Relaxed structures: C2/m ZnV2O6(001) on F-43m SiGe(110)

4 cells of ZnV2O6(001) on 3 of SiGe(110), with [010] along [1-1-2]; the film is strained by +4.0% and −3.1% in the plane and +0.7% along its normal. The learned potential PET-MAD placed the film on the substrate, for up to three pairs of terminations. DFT then relaxed up to 6 Å on each side of the interface, with the rest of the substrate held and the rest of the film rigid, and the same atoms of each slab alone.

The interface (36 Ge, 6 H, 96 O, 36 Si, 32 V and 16 Zn atoms), relaxed in r2SCAN+rVV10:
222
Lattice="3.9106 5.5305 0 -7.8213 5.5305 0 0 0 64" pbc="T T F"
H 0.014 0.519 7.803
H -1.949 3.64 7.774
H 1.962 3.64 7.774
H -3.897 6.05 7.803
H 0.014 6.05 7.803
H -1.949 9.171 7.774
Si 0.007 1.399 9.011
Ge -1.948 2.748 9.026
Si -3.903 6.929 9.011
Si 0.007 6.929 9.011
Ge -5.858 8.278 9.026
Ge -1.948 8.278 9.026
Si -5.86 4.153 10.945
Si -1.95 4.153 10.945
Si 1.961 4.153 10.945
Ge -7.814 5.533 10.946
Ge -3.903 5.533 10.946
Ge 0.007 5.533 10.946
Si 0.003 1.384 12.899
Ge -1.952 2.767 12.9
Si -3.908 6.914 12.899
Si 0.003 6.914 12.899
Ge -5.862 8.297 12.9
Ge -1.952 8.297 12.9
Ge 0 0 14.854
Si -5.866 4.148 14.854
Si -1.955 4.148 14.854
Si 1.955 4.148 14.854
Ge -3.911 5.53 14.854
Ge 0 5.531 14.854
Si 0 1.383 16.81
Ge -1.955 2.765 16.81
Ge 1.955 2.765 16.81
Si -3.911 6.913 16.81
Si 0 6.913 16.81
Ge -1.955 8.296 16.81
Ge 0 0 18.765
Si -5.866 4.148 18.765
Si -1.955 4.148 18.765
Si 1.955 4.148 18.765
Ge -3.911 5.53 18.765
Ge 0 5.531 18.765
Si 0 1.383 20.72
Ge -1.955 2.765 20.72
Ge 1.955 2.765 20.72
Si -3.911 6.913 20.72
Si 0 6.913 20.72
Ge -1.955 8.296 20.72
Ge 0 0 22.676
Si -5.866 4.148 22.676
Si -1.955 4.148 22.676
Si 1.955 4.148 22.676
Ge -3.911 5.53 22.676
Ge 0 5.531 22.676
Si 0 1.383 24.631
Ge -1.955 2.765 24.631
Ge 1.955 2.765 24.631
Si -3.911 6.913 24.631
Si 0 6.913 24.631
Ge -1.955 8.296 24.631
Si -1.965 4.14 26.607
Si 1.956 4.143 26.63
Ge -3.931 5.543 26.602
Ge -0.001 5.511 26.56
Si -1.957 9.677 26.581
Ge -3.899 11.049 26.579
Si 0.075 1.337 28.549
Ge -1.946 2.585 28.511
Si -0.075 6.843 28.522
Si -3.977 7.01 28.514
Ge -1.981 8.251 28.504
Ge 1.898 2.851 28.685
Si -1.77 4.418 29.933
Ge -3.867 5.398 30.206
Si -5.784 4.107 30.422
Si 1.897 4.488 30.507
Ge -7.733 5.526 30.507
Ge -0.085 5.863 30.723
O -1.311 9.039 31.927
O 2.105 4.268 32.229
O 0.244 2.058 32.533
O -2.727 6.333 32.502
V -4.04 5.091 32.834
V -0.838 0.65 32.929
V -2.027 7.765 33.137
O 1.644 6.925 33.24
V 0.886 3.447 33.328
O -5.291 5.95 33.46
O -0.366 4.479 33.678
O -3.322 8.577 33.699
O -3.327 4.05 33.922
O 3.735 5.573 34.346
O -1.023 7.249 34.403
O 1.722 2.956 34.686
Zn -3.038 2.346 34.967
Zn -1.007 5.374 35.222
Zn -6.104 6.372 35.214
Zn -4.185 9.227 35.29
O -1.25 2.842 35.819
O -6.048 4.385 35.877
O 0.896 5.821 35.863
O -4.156 7.072 35.89
O -4.002 2.923 36.779
O -2.075 5.644 36.772
O 0.819 1.487 36.855
O 2.848 4.302 36.938
V -0.496 2.443 37.245
V -5.31 3.815 37.268
V 1.508 5.24 37.307
V -3.391 6.579 37.276
O 0.282 3.999 37.813
O -1.631 1.212 37.949
O -4.537 5.337 37.915
O -2.593 8.1 37.864
O -1.902 3.479 38.563
O -6.79 4.861 38.563
O 0.053 6.244 38.563
O -4.835 7.627 38.563
V -3.086 2.237 39.168
V -1.13 5.002 39.168
V -6.019 6.385 39.168
V -4.063 9.15 39.168
O 0.455 1.764 39.585
O -4.433 3.146 39.585
O 2.41 4.529 39.585
O -2.478 5.912 39.585
O -2.346 1.763 40.597
O -0.391 4.528 40.597
O -5.279 5.91 40.597
O -3.324 8.676 40.597
Zn -0.394 2.409 41.255
Zn -5.282 3.791 41.255
Zn 1.562 5.174 41.255
Zn -3.327 6.556 41.255
O 1.554 3.048 41.913
O -3.334 4.431 41.913
O 3.51 5.813 41.913
O -1.379 7.196 41.913
O -1.245 3.048 42.929
O -6.133 4.431 42.929
O 0.71 5.814 42.929
O -4.178 7.196 42.929
V -2.596 3.956 43.343
V -7.484 5.338 43.343
V -0.64 6.721 43.343
V -5.529 8.104 43.343
O -3.778 2.717 43.947
O -1.822 5.482 43.947
O -6.711 6.865 43.947
O -4.755 9.63 43.947
O -1.116 0.849 44.597
O 0.839 3.614 44.597
O -4.049 4.997 44.597
O -2.094 7.762 44.597
V -0.344 2.372 45.203
V -5.232 3.755 45.203
V 1.611 5.138 45.203
V -3.277 6.52 45.203
O -1.692 3.282 45.62
O -6.58 4.665 45.62
O 0.263 6.047 45.62
O -4.625 7.43 45.62
O 0.396 1.898 46.632
O -4.493 3.281 46.632
O 2.351 4.663 46.632
O -2.537 6.046 46.632
Zn -2.54 3.926 47.29
Zn -7.429 5.309 47.29
Zn -0.585 6.692 47.29
Zn -5.473 8.074 47.29
O -0.593 4.566 47.948
O -5.481 5.949 47.948
O 1.363 7.331 47.948
O -3.526 8.714 47.948
O -0.459 0.419 48.964
O 1.497 3.184 48.964
O -3.392 4.566 48.964
O -1.437 7.332 48.964
V -1.81 1.326 49.378
V 0.146 4.091 49.378
V -4.743 5.474 49.378
V -2.787 8.239 49.378
O -1.036 2.853 49.982
O -5.925 4.235 49.982
O 0.919 5.618 49.982
O -3.969 7.001 49.982
O -3.263 2.367 50.632
O -1.307 5.132 50.632
O -6.196 6.515 50.632
O -4.24 9.28 50.632
V -2.479 3.885 51.254
V -7.367 5.268 51.254
V -0.524 6.651 51.254
V -5.412 8.033 51.254
O -0.864 0.666 51.706
O 1.091 3.432 51.706
O -3.797 4.814 51.706
O -1.842 7.58 51.706
O -1.749 3.372 52.655
O -6.638 4.755 52.655
O 0.206 6.137 52.655
O -4.682 7.52 52.655
Zn -1.742 1.29 53.363
Zn 0.214 4.056 53.363
Zn -4.675 5.438 53.363
Zn -2.719 8.203 53.363
O 0.119 2.049 54.141
O -4.769 3.431 54.141
O 2.075 4.814 54.141
O -2.814 6.196 54.141
O -2.694 1.964 54.957
O -0.738 4.729 54.957
O -5.627 6.112 54.957
O -3.671 8.877 54.957
V 0.935 1.474 55.487
V -3.954 2.857 55.487
V 2.89 4.24 55.487
V -1.998 5.622 55.487
O -0.232 0.225 56.184
O 1.723 2.99 56.184
O -3.165 4.373 56.184
O -1.209 7.138 56.184

The strained slab of C2/m ZnV2O6(001) alone (96 O, 32 V and 16 Zn atoms), relaxed in r2SCAN+rVV10:
144
Lattice="3.9106 5.5305 0 -7.8213 5.5305 0 0 0 38.4" pbc="T T F"
O 0.237 1.97 7.295
O -4.651 3.353 7.294
O 2.192 4.735 7.295
O -2.695 6.118 7.294
V -0.939 0.728 7.983
V 1.016 3.493 7.983
V -3.872 4.876 7.983
V -1.917 7.641 7.983
O -2.207 1.624 8.499
O -0.251 4.389 8.499
O -5.139 5.772 8.499
O -3.184 8.537 8.499
O -0.139 0.162 9.342
O 1.816 2.928 9.342
O -3.071 4.31 9.341
O -1.116 7.075 9.341
Zn -3.145 2.287 10.109
Zn -1.189 5.052 10.109
Zn -6.078 6.434 10.108
Zn -4.122 9.2 10.108
O -1.192 2.979 10.806
O -6.081 4.362 10.806
O 0.763 5.744 10.806
O -4.126 7.127 10.806
O 0.86 1.53 11.762
O -4.028 2.913 11.762
O 2.815 4.296 11.761
O -2.073 5.678 11.762
V -0.458 2.459 12.21
V -5.346 3.842 12.21
V 1.498 5.224 12.21
V -3.391 6.607 12.21
O -1.634 1.217 12.823
O 0.322 3.982 12.823
O -4.567 5.364 12.823
O -2.611 8.13 12.823
O -1.908 3.492 13.495
O -6.796 4.875 13.495
O 0.047 6.258 13.495
O -4.841 7.64 13.495
V -3.092 2.251 14.101
V -1.137 5.016 14.101
V -6.025 6.399 14.101
V -4.069 9.164 14.101
O 0.449 1.777 14.518
O -4.439 3.16 14.518
O 2.404 4.543 14.518
O -2.484 5.925 14.518
O -2.352 1.776 15.53
O -0.397 4.541 15.53
O -5.285 5.924 15.53
O -3.33 8.689 15.53
Zn -0.4 2.422 16.188
Zn -5.288 3.805 16.188
Zn 1.556 5.187 16.188
Zn -3.333 6.57 16.188
O -0.407 0.296 16.846
O 1.548 3.062 16.846
O -3.34 4.444 16.846
O -1.385 7.209 16.846
O -1.251 3.062 17.861
O -6.139 4.445 17.861
O 0.704 5.827 17.861
O -4.184 7.21 17.861
V -2.602 3.97 18.276
V -7.49 5.352 18.276
V -0.647 6.735 18.276
V -5.535 8.117 18.276
O -3.784 2.731 18.88
O -1.829 5.496 18.88
O -6.717 6.879 18.88
O -4.762 9.644 18.88
O -1.122 0.862 19.53
O 0.833 3.628 19.53
O -4.055 5.01 19.53
O -2.1 7.776 19.53
V -0.35 2.386 20.135
V -5.239 3.769 20.135
V 1.605 5.151 20.135
V -3.283 6.534 20.135
O -1.698 3.295 20.553
O -6.586 4.678 20.553
O 0.257 6.061 20.553
O -4.631 7.443 20.553
O 0.389 1.912 21.565
O -4.499 3.294 21.565
O 2.345 4.677 21.565
O -2.544 6.06 21.565
Zn -2.547 3.94 22.223
Zn -7.435 5.323 22.223
Zn -0.591 6.705 22.223
Zn -5.48 8.088 22.223
O -2.554 1.814 22.881
O -0.599 4.58 22.881
O -5.487 5.962 22.881
O -3.532 8.727 22.881
O -0.465 0.432 23.896
O 1.49 3.197 23.896
O -3.398 4.58 23.896
O -1.443 7.345 23.896
V -1.816 1.34 24.31
V 0.139 4.105 24.31
V -4.749 5.487 24.31
V -2.794 8.253 24.31
O -1.042 2.866 24.915
O -5.931 4.249 24.915
O 0.913 5.631 24.915
O -3.975 7.014 24.915
O -3.269 2.38 25.565
O -1.313 5.146 25.565
O -6.202 6.528 25.565
O -4.247 9.294 25.565
V -2.485 3.899 26.187
V -7.374 5.282 26.187
V -0.53 6.664 26.187
V -5.418 8.047 26.187
O -0.87 0.68 26.639
O 1.085 3.445 26.639
O -3.803 4.828 26.639
O -1.848 7.593 26.639
O -1.755 3.385 27.588
O -6.644 4.768 27.588
O 0.2 6.151 27.588
O -4.688 7.533 27.588
Zn -1.748 1.304 28.296
Zn 0.208 4.069 28.296
Zn -4.681 5.452 28.296
Zn -2.725 8.217 28.296
O 0.113 2.062 29.074
O -4.775 3.445 29.074
O 2.068 4.827 29.074
O -2.82 6.21 29.074
O -2.7 1.977 29.89
O -0.745 4.743 29.89
O -5.633 6.125 29.89
O -3.678 8.891 29.89
V 0.929 1.488 30.42
V -3.96 2.871 30.42
V 2.884 4.253 30.42
V -2.004 5.636 30.42
O -0.238 0.238 31.117
O 1.717 3.004 31.117
O -3.171 4.386 31.117
O -1.216 7.152 31.117
